Relaxed structures from a DFT study of La on Ta's site in a stack of amorphous Al2O3 between TaN(001) electrodes with 4.8 more O per nm²

They can include metastable forms and reference structures, such as a clean host or a free molecule. Learned potentials proposed many of the starting structures, and made any amorphous part.

A periodic cell (Al74LaN65O123Ta64), relaxed in r2SCAN:
327
Lattice="11.2093 0 0 0 11.2093 0 0.498 0.6534 28.3626" pbc="T T T"
N 0.675 0.123 0.037
Ta 7.828 8.287 0.039
Ta 2.86 0.578 0.082
N 9.146 1.92 0.099
N 2.346 2.746 0.092
N 6.643 3.656 0.092
N 10.819 4.49 0.082
N 3.904 5.333 0.074
N 5.627 7.941 0.077
Ta 0.98 9.119 0.092
N 3.127 9.622 0.124
Ta 5.284 10.18 0.095
N 7.437 10.544 0.149
Ta 9.685 10.972 0.171
N 4.569 3.127 2.032
N 5.977 5.814 2.016
Ta 1.311 7.186 2.021
Ta 0.347 0.231 2.147
Ta 4.883 0.93 2.088
N 0.302 2.35 2.093
N 1.718 4.985 2.108
Ta 10.082 8.8 2.102
N 2.651 0.593 2.213
N 7.063 1.537 2.209
Ta 8.186 6.243 2.188
N 3.567 7.409 2.169
Ta 5.8 7.914 2.218
N 7.954 8.463 2.204
Ta 9.307 1.885 2.29
Ta 2.414 2.86 2.295
Ta 6.573 3.794 2.284
N 8.717 4.051 2.259
Ta 10.863 4.352 2.258
Ta 3.876 5.218 2.258
N 10.399 6.582 2.257
Ta 2.968 9.483 2.295
N 5.093 9.944 2.294
Ta 7.243 10.531 2.311
N 0.886 9.351 2.394
N 9.428 10.895 2.392
Ta 2.667 0.741 4.309
Ta 11.194 2.231 4.286
Ta 4.262 3.201 4.27
Ta 1.898 4.824 4.348
Ta 6.191 5.731 4.275
N 1.36 6.946 4.252
Ta 7.716 8.316 4.292
N 4.796 1.048 4.403
Ta 6.934 1.283 4.43
N 8.998 1.979 4.444
N 6.456 3.484 4.419
N 10.816 4.427 4.393
N 4.011 5.45 4.444
N 8.348 6.315 4.439
Ta 3.391 7.605 4.388
N 9.985 8.765 4.41
N 3.204 9.822 4.409
Ta 5.402 10.125 4.423
N 7.638 10.422 4.426
N 0.653 11.305 4.368
N 5.585 7.91 4.505
N 2.096 2.743 4.57
Ta 8.558 4.178 4.568
Ta 10.499 6.626 4.621
Ta 1.027 9.128 4.581
Ta 9.696 10.993 4.602
N 7.056 1.581 6.536
N 4.49 3.135 6.459
Ta 10.826 4.608 6.537
Ta 1.212 7.075 6.541
Ta 2.945 9.563 6.521
N 2.628 0.577 6.614
Ta 9.24 1.692 6.602
N 11.306 2.345 6.583
Ta 6.644 3.773 6.56
N 1.76 4.962 6.573
Ta 3.92 5.169 6.622
N 6.037 5.828 6.582
Ta 8.196 6.08 6.634
N 3.435 7.417 6.619
Ta 10.012 8.875 6.639
N 5.087 10.08 6.644
Ta 7.253 10.575 6.563
Ta 0.371 11.333 6.566
Ta 4.864 1.048 6.723
N 8.8 3.908 6.738
N 7.812 8.343 6.653
Ta 2.257 2.798 6.778
N 10.266 6.69 6.83
Ta 5.621 7.963 6.812
N 0.874 9.219 6.86
N 9.427 10.838 6.863
Ta 6.777 1.417 8.671
N 9.082 1.942 8.697
Ta 4.314 3.164 8.74
N 10.824 4.454 8.728
N 1.345 6.964 8.744
N 9.993 8.615 8.725
N 2.987 9.611 8.743
N 7.182 10.49 8.672
N 0.577 11.369 8.704
N 6.5 3.608 8.788
Ta 1.764 4.724 8.785
N 4.041 5.32 8.782
Ta 7.639 8.312 8.85
Ta 2.535 0.673 8.905
N 4.69 0.892 8.905
Ta 11.338 2.357 8.887
N 8.149 6.178 8.876
Ta 3.581 7.481 8.897
Ta 5.168 9.85 8.886
N 2.226 2.7 9.024
Ta 8.651 3.981 8.956
Ta 10.463 6.636 9.037
N 5.673 7.691 9.118
Ta 0.95 9.05 9.057
Ta 6.137 5.59 9.425
La 9.523 10.864 9.659
O 6.511 1.254 10.707
O 11.322 2.109 10.731
O 3.366 7.3 10.736
O 8.117 8.965 10.653
O 2.789 0.642 10.841
O 4.219 2.945 10.837
O 8.945 3.879 10.84
Al 4.673 1.018 10.93
O 1.718 4.849 10.864
O 10.574 6.445 10.915
O 0.661 9.371 10.866
O 4.972 10.222 10.905
O 6.195 5.245 11.221
O 9.229 0.884 11.654
Al 2.836 3.702 11.713
Al 0.759 6.027 11.896
Al 7.584 1.181 12.046
Al 10.765 1.455 12.24
Al 8.299 9.186 12.333
Al 9.739 4.227 12.373
Al 3.352 6.887 12.405
Al 4.308 9.65 12.436
Al 2.484 0.708 12.697
O 4.444 0.94 12.736
Al 6.736 4.416 12.716
O 1.593 7.403 12.678
Al 0.928 9.271 12.651
O 2.623 9.995 12.736
O 2.076 2.526 12.79
O 3.387 5.11 12.781
O 6.782 2.612 12.903
O 4.663 7.926 12.928
O 9.967 9.218 12.907
O 7.531 10.787 12.923
O 0.608 11.436 13.026
O 11.257 4.965 13.105
O 8.359 5.083 13.084
O 7.408 7.776 13.066
O 10.26 2.774 13.257
Al 5.453 1.842 13.89
Al 8.381 6.595 13.993
O 5.702 4.873 14.09
Al 6.035 8.467 14.089
O 5.077 10.003 14.082
Al 0.443 3.505 14.287
Al 3.874 4.516 14.403
O 9.95 7.203 14.556
Al 10.006 9.081 14.689
O 0.623 9.332 14.669
Al 7.875 11.008 14.677
O 2.634 0.41 14.815
O 4.236 2.745 14.77
O 7.658 9.24 14.94
Al 0.579 11.431 14.93
O 6.618 1.033 14.989
O 9.685 11.036 15.015
O 0.774 1.981 15.115
O 2.176 4.06 15.119
Al 3.861 10.421 15.296
Al 2.557 2.214 15.479
O 3.909 5.961 15.54
O 7.667 6.164 15.493
O 10.556 4.242 15.619
Al 5.895 5.905 15.555
Al 10.735 5.991 15.624
O 5.618 7.7 15.6
O 1.219 6.509 15.782
O 3.124 8.866 15.832
Al 1.472 8.289 15.866
Al 2.506 5.241 16.573
O 9.674 9.097 16.609
Al 6.32 0.772 16.734
Al 4.212 7.726 16.678
Al 7.86 9.069 16.67
O 0.395 11.144 16.727
O 4.803 11.05 16.687
O 7.746 10.861 16.841
Al 9.688 3.486 17.009
Al 9.774 11.12 16.975
O 8.065 4.081 17.074
O 9.845 6.357 17.12
O 9.675 1.746 17.311
O 2.557 1.872 17.252
O 6.031 5.489 17.274
O 3.933 4.236 17.371
Al 8.004 5.935 17.398
O 0.883 8.371 17.532
O 7.508 7.712 17.649
O 6.208 2.115 17.697
O 1.504 4.29 17.76
Al 10.402 7.883 17.768
Al 1.564 0.528 17.935
Al 6.492 3.77 17.898
O 3.171 6.799 17.885
O 4.942 8.794 18.003
Al 4.287 10.438 18.325
Al 2.959 3.244 18.435
O 2.594 10.45 18.402
O 10.164 3.947 18.706
Al 4.576 5.401 18.686
O 9.667 10.952 18.841
Al 1.862 7.651 18.866
Al 6.315 8.088 18.898
Al 10.03 1.504 19.053
Al 0.492 4.726 19.066
O 8.008 5.514 19.235
O 0.589 1.358 19.256
O 0.547 6.458 19.277
O 9.857 8.23 19.332
O 5.753 4.197 19.444
O 5.541 6.727 19.586
O 7.271 9.356 19.604
O 3.242 4.691 19.724
O 5.112 11.177 19.683
O 3.102 2.028 19.889
Al 9.035 9.703 20.033
Al 8.991 4.308 20.162
O 9.214 2.346 20.395
O 1.577 8.396 20.435
O 0.921 3.819 20.537
Al 6.551 5.507 20.527
Al 1.469 2.127 20.587
Al 11.027 7.631 20.603
Al 6.466 10.534 20.746
Al 4.388 1.191 21.012
O 8.187 10.978 21.096
O 10.054 5.381 21.246
O 7.588 4.276 21.364
Al 3.666 4.374 21.385
O 10.014 9.028 21.488
Al 8.723 1.29 21.727
O 4.962 5.527 21.72
O 5.94 0.69 21.833
O 7.669 6.862 21.795
O 5.882 9.16 21.823
Al 0.604 4.925 21.988
O 3.546 11.079 21.981
O 4.246 2.809 22.072
O 0.604 6.826 22.066
O 1.401 1.455 22.183
Al 1.763 8.191 22.31
O 10.171 0.612 22.534
O 2.36 4.926 22.542
Al 9.066 6.126 22.574
O 3.539 8.159 22.578
O 1.095 9.859 22.645
Al 10.543 10.082 22.742
Al 6.871 8.028 22.816
Al 4.467 9.742 22.788
O 7.723 2.083 22.951
O 11.126 3.568 22.952
Al 7.44 3.809 23.028
Al 4.372 6.619 22.95
Al 2.121 11.232 23.014
Al 11.196 1.862 23.314
Al 6.516 0.797 23.512
O 8.769 4.756 23.681
Al 4.546 3.046 23.838
O 5.83 7.04 23.826
O 9.816 7.171 23.841
O 5.986 4.136 23.956
O 7.811 8.834 24.032
O 5.623 10.345 24.052
O 1.594 7.836 24.309
O 3.195 10.309 24.348
O 5.146 1.522 24.417
O 3.878 5.722 24.39
O 1.078 0.806 24.53
Al 10.224 4.096 24.539
Al 2.306 4.911 24.507
O 10.354 9.781 24.481
O 9.983 2.316 24.62
O 2.887 3.173 24.55
O 0.487 5.25 24.561
Al 11.347 6.944 24.739
O 7.797 11.429 24.66
Al 5.545 5.555 25.078
Al 9.245 8.421 25.065
Al 2.513 8.927 25.339
Al 7.009 9.931 25.26
Al 4.52 11.298 25.317
Al 8.873 1.317 25.507
Al 2.079 1.994 25.568
Al 11.319 10.772 25.572
O 9.55 4.555 26.198
O 10.564 7.572 26.209
O 3.304 1.012 26.343
O 5.007 4.185 26.313
O 2.272 5.361 26.314
O 6.513 6.351 26.336
O 3.817 8.319 26.32
O 1.376 9.856 26.344
O 0.86 2.837 26.433
O 8.207 9.12 26.397
O 5.754 10.643 26.443
O 10.095 11.633 26.448
O 7.736 2.197 26.471
Ta 9.325 4.614 27.972
Ta 4.925 3.839 28.09
Ta 2.286 5.558 28.094
N 5.394 1.76 28.178
Ta 6.716 6.512 28.164
N 1.764 7.598 28.163
Ta 3.874 8.128 28.211
Ta 7.431 2.106 28.299
Ta 0.546 2.924 28.301
N 8.786 6.735 28.315
Ta 10.816 7.458 28.3
N 10.455 9.532 28.285

A periodic cell (Al74N65O123Ta65), relaxed in r2SCAN:
327
Lattice="11.2093 0 0 0 11.2093 0 0.498 0.6534 28.3626" pbc="T T T"
N 8.269 6.105 0.02
Ta 7.815 8.3 0.045
N 0.663 0.143 0.072
Ta 2.849 0.572 0.107
N 9.134 1.932 0.124
N 2.334 2.752 0.115
N 6.624 3.668 0.116
N 10.801 4.51 0.08
N 3.899 5.349 0.079
N 5.622 7.949 0.111
Ta 0.967 9.139 0.11
N 3.111 9.63 0.136
Ta 5.262 10.2 0.118
N 7.421 10.559 0.177
Ta 9.667 10.972 0.198
N 5.96 5.802 2.034
Ta 1.283 7.202 2.044
Ta 4.853 0.939 2.111
N 0.279 2.346 2.104
N 4.537 3.144 2.061
N 1.682 5.003 2.078
Ta 10.057 8.822 2.127
Ta 0.318 0.238 2.17
N 7.038 1.558 2.221
N 3.544 7.424 2.191
N 7.918 8.479 2.184
N 2.623 0.612 2.266
Ta 9.287 1.908 2.319
Ta 2.382 2.874 2.316
Ta 6.553 3.798 2.321
N 8.697 4.064 2.291
Ta 10.855 4.361 2.28
Ta 3.829 5.244 2.269
Ta 8.169 6.245 2.257
N 10.372 6.602 2.278
Ta 5.781 7.896 2.258
Ta 2.955 9.504 2.315
N 5.098 9.942 2.327
Ta 7.228 10.569 2.345
N 0.868 9.373 2.416
N 9.41 10.917 2.44
Ta 11.158 2.273 4.314
Ta 4.233 3.204 4.297
Ta 1.863 4.845 4.295
Ta 6.153 5.739 4.307
N 1.319 6.96 4.286
Ta 7.703 8.279 4.277
N 0.591 0.119 4.432
Ta 2.628 0.744 4.388
N 4.757 1.046 4.422
Ta 6.893 1.286 4.442
Ta 3.353 7.602 4.414
N 9.956 8.787 4.405
N 3.168 9.823 4.441
N 8.964 1.992 4.451
N 6.423 3.488 4.466
N 10.786 4.481 4.454
N 3.984 5.441 4.478
N 5.56 7.914 4.535
Ta 5.373 10.125 4.476
N 7.6 10.391 4.463
N 2.065 2.766 4.585
Ta 8.515 4.167 4.596
N 8.311 6.289 4.551
Ta 1.002 9.144 4.597
Ta 9.636 11.018 4.649
Ta 10.459 6.663 4.677
N 7.004 1.579 6.542
N 4.421 3.152 6.488
N 1.815 4.982 6.52
Ta 9.198 1.706 6.619
N 11.248 2.413 6.577
Ta 6.584 3.769 6.63
N 5.973 5.849 6.604
Ta 1.175 7.099 6.616
Ta 10.037 8.761 6.617
Ta 2.905 9.559 6.559
Ta 7.187 10.584 6.56
Ta 0.285 0.199 6.66
N 2.558 0.576 6.652
N 8.794 3.923 6.736
Ta 10.914 4.598 6.682
Ta 3.898 5.182 6.687
Ta 8.099 6.054 6.742
N 3.412 7.434 6.652
N 7.794 8.343 6.686
N 5.026 10.112 6.679
Ta 4.809 1.069 6.757
Ta 2.189 2.785 6.795
Ta 5.603 8.002 6.835
N 10.196 6.639 6.868
N 0.841 9.3 6.864
N 9.369 10.788 6.969
Ta 6.761 1.458 8.698
N 9.021 1.779 8.714
N 7.207 10.558 8.684
Ta 4.212 3.161 8.769
N 10.723 4.444 8.832
Ta 1.685 4.804 8.789
N 3.993 5.341 8.82
N 1.298 7.039 8.787
Ta 7.658 8.378 8.832
N 9.949 8.724 8.76
N 2.93 9.628 8.765
Ta 2.404 0.664 8.921
N 4.584 0.917 8.921
Ta 11.265 2.309 8.945
N 6.37 3.573 8.851
Ta 8.531 3.985 8.923
Ta 3.561 7.517 8.945
Ta 5.131 9.867 8.901
N 0.261 11.309 8.942
N 2.126 2.752 9.029
N 8.13 6.215 8.987
Ta 10.388 6.597 9.057
N 5.679 7.699 9.105
Ta 0.827 9.152 9.148
Ta 9.353 10.786 9.241
Ta 6.118 5.565 9.439
O 8.361 9.378 10.552
O 6.483 1.243 10.702
O 11.299 2.328 10.808
O 4.144 2.933 10.849
O 3.362 7.363 10.779
O 2.715 0.64 10.863
Al 4.628 1.018 10.93
O 8.732 3.665 10.861
O 1.712 4.889 10.875
O 10.531 6.47 10.941
O 4.951 10.22 10.904
O 0.772 9.227 10.95
O 9.33 0.583 11.149
O 6.169 5.248 11.232
Al 2.781 3.701 11.734
Al 7.759 1.225 11.867
Al 0.704 5.987 11.918
Al 10.737 1.27 12.06
Al 9.689 4.029 12.298
Al 8.492 9.35 12.265
Al 3.346 6.84 12.427
Al 4.305 9.573 12.407
Al 2.484 0.686 12.735
O 4.426 0.956 12.724
Al 6.791 4.376 12.669
O 1.586 7.312 12.747
Al 0.933 9.22 12.733
O 2.019 2.539 12.847
O 6.861 2.579 12.845
O 3.41 5.072 12.787
O 2.648 9.943 12.787
O 4.707 7.866 12.914
O 7.542 7.873 12.919
O 10.11 9.212 12.924
O 7.776 10.945 12.91
O 11.214 4.77 13.003
O 8.409 5.062 13.013
O 0.616 11.391 12.994
O 10.114 2.516 13.165
Al 5.522 1.819 13.831
Al 8.457 6.602 13.87
Al 6.126 8.457 13.993
O 5.157 9.988 14.004
O 5.759 4.844 14.058
Al 0.458 3.368 14.164
Al 3.938 4.478 14.396
O 10.026 7.158 14.499
O 4.303 2.712 14.744
Al 10.03 9.035 14.704
O 0.658 9.306 14.703
Al 7.971 11.059 14.678
O 2.672 0.4 14.78
O 7.802 9.25 14.856
Al 0.546 11.403 14.93
O 6.659 1.027 14.967
O 9.775 11.036 15.034
O 0.792 1.938 15.118
O 2.245 4.026 15.118
Al 3.91 10.394 15.223
O 7.731 6.199 15.393
Al 2.597 2.192 15.457
O 10.587 4.18 15.543
Al 5.97 5.913 15.488
O 3.972 5.965 15.519
O 5.702 7.722 15.533
Al 10.776 5.933 15.585
O 1.259 6.47 15.772
O 3.177 8.838 15.788
Al 1.524 8.253 15.865
Al 2.546 5.211 16.541
Al 4.275 7.69 16.616
Al 7.888 9.038 16.601
O 9.709 9.063 16.602
O 4.832 11.023 16.639
Al 6.341 0.758 16.697
O 0.436 11.12 16.743
O 7.773 10.833 16.791
Al 9.723 3.459 16.966
O 8.1 4.073 17.026
Al 9.823 11.091 16.986
O 9.888 6.321 17.081
O 2.603 1.85 17.237
O 6.091 5.497 17.212
O 9.699 1.723 17.299
O 3.984 4.225 17.355
Al 8.045 5.92 17.356
O 0.925 8.338 17.524
O 7.558 7.698 17.612
O 6.244 2.099 17.67
O 1.549 4.269 17.747
Al 6.508 3.763 17.839
Al 10.442 7.843 17.754
Al 1.611 0.509 17.93
O 3.224 6.786 17.866
O 4.998 8.77 17.948
Al 4.329 10.407 18.285
Al 3.002 3.225 18.415
O 2.638 10.424 18.395
O 10.196 3.925 18.677
Al 4.597 5.403 18.664
O 9.688 10.939 18.839
Al 1.907 7.627 18.857
Al 6.36 8.069 18.859
Al 10.059 1.497 19.041
Al 0.525 4.702 19.045
O 0.619 1.342 19.247
O 8.048 5.509 19.207
O 0.579 6.436 19.266
O 9.893 8.213 19.317
O 5.791 4.2 19.395
O 5.575 6.719 19.56
O 7.297 9.325 19.606
O 3.275 4.674 19.71
O 5.136 11.146 19.664
O 3.127 2.01 19.879
Al 9.058 9.684 20.022
Al 9.018 4.299 20.139
O 9.24 2.338 20.385
O 1.61 8.37 20.431
O 0.944 3.806 20.53
Al 6.58 5.495 20.491
Al 1.493 2.114 20.579
Al 11.056 7.616 20.59
Al 6.484 10.508 20.738
Al 4.403 1.166 20.996
O 8.203 10.965 21.085
O 10.075 5.37 21.236
O 7.606 4.271 21.343
Al 3.68 4.37 21.377
O 10.038 9.019 21.478
Al 8.733 1.281 21.713
O 4.979 5.524 21.704
O 5.949 0.667 21.826
O 7.699 6.863 21.794
O 5.899 9.149 21.834
Al 0.62 4.916 21.976
O 3.555 11.066 21.98
O 4.257 2.802 22.064
O 0.615 6.819 22.067
O 1.411 1.449 22.181
Al 1.777 8.183 22.311
O 10.179 0.607 22.535
O 2.375 4.924 22.538
Al 9.093 6.126 22.568
O 3.552 8.152 22.592
O 1.106 9.851 22.646
Al 10.553 10.076 22.739
Al 6.89 8.016 22.82
Al 4.482 9.735 22.79
O 7.727 2.08 22.933
Al 4.39 6.607 22.945
O 11.142 3.568 22.958
Al 7.448 3.81 23.01
Al 2.131 11.227 23.015
Al 11.202 1.861 23.313
Al 6.52 0.797 23.507
O 8.779 4.753 23.671
Al 4.549 3.043 23.829
O 5.849 7.02 23.825
O 9.825 7.172 23.851
O 5.996 4.128 23.956
O 7.81 8.832 24.05
O 5.624 10.344 24.064
O 1.595 7.836 24.326
O 5.146 1.52 24.414
O 3.889 5.718 24.39
O 3.194 10.317 24.36
O 1.079 0.812 24.536
Al 10.227 4.097 24.541
Al 2.313 4.914 24.516
O 10.356 9.787 24.484
O 9.984 2.318 24.623
O 2.893 3.175 24.556
O 0.49 5.249 24.578
O 7.796 11.439 24.669
Al 11.35 6.943 24.76
Al 5.557 5.548 25.078
Al 9.249 8.427 25.073
Al 7.006 9.941 25.269
Al 4.52 11.304 25.327
Al 2.508 8.938 25.351
Al 8.873 1.325 25.52
Al 2.082 1.998 25.577
Al 11.315 10.785 25.579
O 9.538 4.562 26.205
O 10.556 7.576 26.228
O 5.012 4.194 26.328
O 2.274 5.366 26.326
O 6.515 6.355 26.348
O 3.81 8.332 26.339
O 3.305 1.021 26.362
O 0.86 2.836 26.449
O 8.208 9.135 26.412
O 1.369 9.868 26.36
O 7.737 2.203 26.491
O 5.753 10.653 26.461
O 10.094 11.641 26.467
Ta 9.32 4.618 27.98
Ta 4.916 3.862 28.107
Ta 2.267 5.557 28.111
N 5.38 1.781 28.202
Ta 6.691 6.518 28.173
N 1.757 7.612 28.182
Ta 3.858 8.14 28.229
Ta 7.417 2.119 28.317
Ta 0.533 2.961 28.309
Ta 10.817 7.481 28.321
N 10.443 9.543 28.302
